Relaxed structures: CdTe/Zn0.3125Mg0.6875Te on CdTe(001)

Each layer is strained to the substrate's lattice, and an alloy is one quasirandom cell.

A superlattice of the two layers (Cd24Mg15Te48Zn9), relaxed in r2SCAN:
96
Lattice="9.232 0 0 0 9.232 0 0 0 37.8333" pbc="T T T"
Cd 4.649 0.022 0.77
Cd 9.206 0.02 0.826
Cd 4.65 4.595 0.768
Cd 9.207 4.594 0.785
Te 2.326 0.017 2.406
Te 2.317 4.602 2.392
Te 6.912 0.004 2.47
Te 6.923 4.615 2.455
Cd 2.314 6.922 4.032
Cd 2.315 2.314 4.065
Cd 6.922 2.315 4.101
Cd 6.921 6.921 4.096
Te 0.013 2.311 5.72
Te 4.608 2.312 5.728
Te 0.018 6.928 5.707
Te 4.6 6.927 5.715
Cd 0.007 -0.001 7.362
Cd 4.611 0 7.365
Cd 0.006 4.624 7.358
Cd 4.611 4.624 7.363
Te 2.308 0.004 9.015
Te 6.925 0.004 9.003
Te 2.309 4.62 9.007
Te 6.924 4.62 8.997
Cd 6.92 2.315 10.648
Cd 6.92 6.924 10.645
Cd 2.312 2.316 10.653
Cd 2.312 6.924 10.651
Te 0 2.327 12.29
Te 4.615 2.318 12.303
Te -0.001 6.915 12.282
Te 4.616 6.923 12.297
Cd 0.005 0.002 13.9
Cd 4.609 0.002 13.938
Cd 0.005 4.625 13.953
Cd 4.609 4.624 13.956
Te 6.94 9.23 15.545
Te 2.305 4.633 15.614
Te 6.925 4.623 15.591
Te 2.29 9.221 15.566
Cd 2.282 2.289 17.211
Cd 6.945 2.288 17.198
Cd 6.945 6.947 17.214
Cd 2.281 6.949 17.265
Te 4.62 2.223 18.815
Te 9.222 2.308 18.883
Te 9.205 6.927 18.924
Te 4.636 7.01 18.854
Zn 4.642 0.017 20.305
Zn 9.206 0.022 20.313
Mg 4.632 4.599 20.285
Zn 9.201 4.596 20.316
Te 2.309 0.001 21.685
Te 2.233 4.616 21.731
Te 6.924 0.065 21.767
Te 6.991 4.542 21.813
Mg 2.297 2.297 23.268
Zn 6.947 2.287 23.262
Mg 2.292 6.935 23.273
Mg 6.939 6.929 23.315
Te 4.697 2.309 24.743
Te 9.159 2.299 24.773
Te 0.018 6.922 24.878
Te 4.598 6.917 24.85
Mg -0.001 0.03 26.388
Mg 4.613 0.034 26.377
Mg 0 4.575 26.403
Mg 4.615 4.576 26.391
Te 6.926 9.23 27.934
Te 2.3 0.082 27.973
Te 2.31 4.521 28.005
Te 6.92 4.613 27.967
Zn 2.287 2.283 29.5
Mg 6.932 2.288 29.505
Mg 2.297 6.934 29.496
Mg 6.937 6.939 29.511
Te 4.53 2.231 30.964
Te 0.08 2.305 31.016
Te -0.001 6.923 31.104
Te 4.619 6.999 31.053
Zn 0.02 0.032 32.479
Zn 4.598 0.033 32.476
Zn 0.02 4.583 32.482
Mg 4.611 4.584 32.485
Te 2.308 0.005 33.9
Te 6.928 0.089 33.889
Te 7.012 4.52 33.952
Te 2.235 4.611 33.958
Zn 6.953 2.282 35.426
Mg 6.951 6.937 35.416
Mg 2.294 2.292 35.488
Mg 2.291 6.939 35.482
Te 4.72 2.307 36.916
Te 9.141 2.288 36.963
Te 4.64 6.925 36.979
Te 9.217 6.94 37.028
